Relaxed structures: PbBi2Te4 on MoS2

In the stack, the two sheets are strained by up to about 3% to share a cell.

The stack (Bi14Mo13Pb7S26Te28), relaxed in r2SCAN+rVV10:
88
Lattice="11.5821 0 0 -5.7911 10.0304 0 0 0 31.953" pbc="T T F"
S 6.669 0.256 7.019
S 3.568 1.035 7.02
S 0.447 1.815 6.996
S 8.903 2.578 7.013
S 5.791 3.341 7.026
S 2.675 4.119 7.023
S -0.441 4.892 7.021
S 8.027 5.65 7.019
S 4.903 6.418 7.005
S 1.77 7.199 7.012
S -1.335 7.966 7.02
S -4.443 8.743 6.989
S 4.001 9.513 6.982
Mo -0.001 0.001 8.518
Mo 8.464 0.767 8.543
Mo 6.686 6.947 8.542
Mo 3.565 7.714 8.535
Mo 5.345 1.544 8.573
Mo 2.223 2.317 8.559
Mo -0.893 3.087 8.554
Mo 7.572 3.856 8.569
Mo 4.458 4.629 8.567
Mo 1.338 5.403 8.568
Mo -1.78 6.171 8.57
Mo 0.443 8.486 8.565
Mo -2.673 9.26 8.554
S 6.692 0.254 10.107
S 3.552 1.028 10.109
S 0.431 1.784 10.082
S 8.912 2.556 10.1
S 5.792 3.346 10.123
S 2.673 4.115 10.113
S -0.443 4.88 10.116
S 8.012 5.666 10.107
S 4.908 6.446 10.088
S 1.796 7.208 10.102
S -1.343 7.975 10.113
S -4.468 8.756 10.073
S 4.022 9.51 10.063
Te 5.274 1.131 13.565
Te 1.15 2.57 13.577
Te 8.581 3.996 13.568
Te 4.44 5.408 13.574
Te 0.304 6.855 13.565
Te -3.812 8.279 13.585
Te 3.606 9.73 13.595
Bi 0.314 0.174 15.286
Bi 7.749 1.607 15.281
Bi 3.622 3.036 15.279
Bi -0.518 4.473 15.276
Bi 6.932 5.895 15.28
Bi 2.786 7.328 15.282
Bi -1.341 8.767 15.277
Te 2.791 0.643 17.326
Te 10.24 2.08 17.321
Te 6.102 3.516 17.331
Te 1.963 4.947 17.324
Te -2.173 6.38 17.321
Te 5.272 7.814 17.321
Te 1.141 9.245 17.324
Pb 5.274 1.127 19.287
Pb 1.137 2.557 19.287
Pb 8.581 3.991 19.288
Pb 4.447 5.423 19.287
Pb 0.31 6.857 19.289
Pb -3.827 8.292 19.288
Pb 3.619 9.723 19.287
Te 0.31 0.17 21.251
Te 7.755 1.603 21.251
Te 3.619 3.036 21.25
Te -0.517 4.469 21.25
Te 6.929 5.901 21.251
Te 2.792 7.335 21.251
Te -1.345 8.768 21.25
Bi 2.792 0.647 23.299
Bi 10.238 2.08 23.298
Bi 6.101 3.514 23.299
Bi 1.964 4.947 23.298
Bi -2.171 6.379 23.298
Bi 5.274 7.812 23.298
Bi 1.138 9.245 23.298
Te 5.274 1.125 25
Te 1.137 2.558 25
Te 8.583 3.991 25
Te 4.447 5.425 25
Te 0.31 6.857 25.001
Te -3.827 8.29 25
Te 3.619 9.723 25
